Relaxed surfaces of Mo3Te3Hg (P63/m)

Miller indices refer to the conventional cell with roughly a = 9.7 Å, c = 4.6 Å. A slab's termination, or an adsorbate's site, needn't be the most stable one. Unless it was free, the lattice is the bulk crystal's, which may come from another functional.

A (11-20) slab (4 Hg, 12 Mo and 12 Te atoms), relaxed in r2SCAN:
28
Lattice="4.5671 0 0 0 17.3182 0 0 0 26.0184" pbc="T T F"
Te 1.142 9.057 7.269
Te 3.425 6.071 8.524
Mo 3.425 8.849 8.968
Te 3.425 11.655 9.222
Mo 1.142 7.431 9.561
Mo 1.142 10.067 9.888
Hg 3.425 2.841 10.382
Hg 1.142 14.528 10.413
Mo 3.425 7.247 11.07
Mo 3.425 9.892 11.396
Te 1.142 5.674 11.748
Mo 1.142 8.482 11.991
Te 1.142 0.403 12.328
Te 1.142 11.252 12.443
Te 3.425 14.726 13.575
Te 3.425 8.256 13.69
Mo 3.425 0.177 14.027
Te 3.425 2.985 14.27
Mo 1.142 16.086 14.622
Mo 1.142 1.412 14.948
Hg 1.142 5.818 15.636
Hg 3.425 11.45 15.605
Mo 3.425 15.91 16.13
Mo 3.425 1.229 16.457
Te 1.142 14.322 16.797
Mo 1.142 17.128 17.05
Te 1.142 2.588 17.495
Te 3.425 16.92 18.749

A (11-20) slab with H added as an adsorbate (1 H, 8 Hg, 24 Mo and 24 Te atoms), relaxed in r2SCAN with the first 40 atoms held:
57
Lattice="9.1342 0 0 0 17.3182 0 0 0 26.0184" pbc="T T F"
Te 1.142 9.057 6.019
Te 5.709 9.057 6.019
Te 3.425 6.071 7.274
Te 7.992 6.071 7.274
Mo 3.425 8.849 7.718
Mo 7.992 8.849 7.718
Te 3.425 11.655 7.972
Te 7.992 11.655 7.972
Mo 1.142 7.431 8.311
Mo 5.709 7.431 8.311
Mo 1.142 10.067 8.639
Mo 5.709 10.067 8.639
Hg 3.425 2.841 9.132
Hg 7.992 2.841 9.132
Hg 1.142 14.528 9.163
Hg 5.709 14.528 9.163
Mo 3.425 7.247 9.82
Mo 7.992 7.247 9.82
Mo 3.425 9.892 10.146
Mo 7.992 9.892 10.146
Te 1.142 5.674 10.498
Te 5.709 5.674 10.498
Mo 1.142 8.482 10.741
Mo 5.709 8.482 10.741
Te 1.142 0.403 11.078
Te 5.709 0.403 11.078
Te 1.142 11.252 11.194
Te 5.709 11.252 11.194
Te 3.425 14.726 12.325
Te 7.992 14.726 12.325
Te 3.425 8.256 12.44
Te 7.992 8.256 12.44
Mo 3.425 0.177 12.777
Mo 7.992 0.177 12.777
Te 3.425 2.985 13.02
Te 7.992 2.985 13.02
Mo 1.142 16.086 13.372
Mo 5.709 16.086 13.372
Mo 1.142 1.412 13.698
Mo 5.709 1.412 13.698
H 1.133 6.263 14.031
Hg 5.719 5.853 14.417
Hg 3.05 11.39 14.411
Hg 8.546 11.326 14.455
Hg 1.136 4.788 14.72
Mo 3.433 15.909 14.882
Mo 7.985 15.909 14.882
Mo 3.443 1.22 15.211
Mo 7.974 1.22 15.211
Te 5.71 14.318 15.541
Te 1.141 14.342 15.565
Mo 5.709 17.12 15.806
Mo 1.142 17.151 15.778
Te 5.709 2.578 16.253
Te 1.142 2.641 16.393
Te 3.414 16.915 17.499
Te 8.004 16.916 17.5

A (11-20) slab (8 Hg, 24 Mo and 24 Te atoms), relaxed in r2SCAN with the first 40 atoms held:
56
Lattice="9.1342 0 0 0 17.3182 0 0 0 26.0184" pbc="T T F"
Te 1.142 9.057 6.019
Te 5.709 9.057 6.019
Te 3.425 6.071 7.274
Te 7.992 6.071 7.274
Mo 3.425 8.849 7.718
Mo 7.992 8.849 7.718
Te 3.425 11.655 7.972
Te 7.992 11.655 7.972
Mo 1.142 7.431 8.311
Mo 5.709 7.431 8.311
Mo 1.142 10.067 8.639
Mo 5.709 10.067 8.639
Hg 3.425 2.841 9.132
Hg 7.992 2.841 9.132
Hg 1.142 14.528 9.163
Hg 5.709 14.528 9.163
Mo 3.425 7.247 9.82
Mo 7.992 7.247 9.82
Mo 3.425 9.892 10.146
Mo 7.992 9.892 10.146
Te 1.142 5.674 10.498
Te 5.709 5.674 10.498
Mo 1.142 8.482 10.741
Mo 5.709 8.482 10.741
Te 1.142 0.403 11.078
Te 5.709 0.403 11.078
Te 1.142 11.252 11.194
Te 5.709 11.252 11.194
Te 3.425 14.726 12.325
Te 7.992 14.726 12.325
Te 3.425 8.256 12.44
Te 7.992 8.256 12.44
Mo 3.425 0.177 12.777
Mo 7.992 0.177 12.777
Te 3.425 2.985 13.02
Te 7.992 2.985 13.02
Mo 1.142 16.086 13.372
Mo 5.709 16.086 13.372
Mo 1.142 1.412 13.698
Mo 5.709 1.412 13.698
Hg 1.136 5.8 14.38
Hg 5.715 5.825 14.395
Hg 3.028 11.358 14.432
Hg 8.485 11.326 14.456
Mo 3.425 15.911 14.88
Mo 7.993 15.911 14.88
Mo 3.428 1.229 15.206
Mo 7.99 1.229 15.206
Te 5.709 14.32 15.544
Te 1.141 14.335 15.565
Mo 1.142 17.136 15.8
Mo 5.709 17.125 15.801
Te 1.142 2.595 16.239
Te 5.709 2.588 16.242
Te 3.424 16.921 17.497
Te 7.993 16.922 17.497

A (11-20) slab with OH added as an adsorbate (1 H, 8 Hg, 24 Mo, 1 O and 24 Te atoms), relaxed in r2SCAN with the first 40 atoms held:
58
Lattice="9.1342 0 0 0 17.3182 0 0 0 26.0184" pbc="T T F"
Te 1.142 9.057 6.019
Te 5.709 9.057 6.019
Te 3.425 6.071 7.274
Te 7.992 6.071 7.274
Mo 3.425 8.849 7.718
Mo 7.992 8.849 7.718
Te 3.425 11.655 7.972
Te 7.992 11.655 7.972
Mo 1.142 7.431 8.311
Mo 5.709 7.431 8.311
Mo 1.142 10.067 8.639
Mo 5.709 10.067 8.639
Hg 3.425 2.841 9.132
Hg 7.992 2.841 9.132
Hg 1.142 14.528 9.163
Hg 5.709 14.528 9.163
Mo 3.425 7.247 9.82
Mo 7.992 7.247 9.82
Mo 3.425 9.892 10.146
Mo 7.992 9.892 10.146
Te 1.142 5.674 10.498
Te 5.709 5.674 10.498
Mo 1.142 8.482 10.741
Mo 5.709 8.482 10.741
Te 1.142 0.403 11.078
Te 5.709 0.403 11.078
Te 1.142 11.252 11.194
Te 5.709 11.252 11.194
Te 3.425 14.726 12.325
Te 7.992 14.726 12.325
Te 3.425 8.256 12.44
Te 7.992 8.256 12.44
Mo 3.425 0.177 12.777
Mo 7.992 0.177 12.777
Te 3.425 2.985 13.02
Te 7.992 2.985 13.02
Mo 1.142 16.086 13.372
Mo 5.709 16.086 13.372
Mo 1.142 1.412 13.698
Mo 5.709 1.412 13.698
H 1.477 6.952 14.049
O 0.623 6.515 14.166
Hg 3.104 11.419 14.376
Hg 8.31 11.403 14.374
Hg 5.964 5.889 14.453
Mo 3.435 15.904 14.878
Mo 7.981 15.903 14.878
Hg 0.946 4.706 14.99
Mo 3.443 1.217 15.214
Mo 7.979 1.212 15.218
Te 1.141 14.325 15.547
Te 5.708 14.314 15.538
Mo 1.14 17.131 15.772
Mo 5.709 17.118 15.806
Te 5.715 2.573 16.254
Te 1.198 2.582 16.513
Te 3.411 16.901 17.499
Te 8.006 16.897 17.5
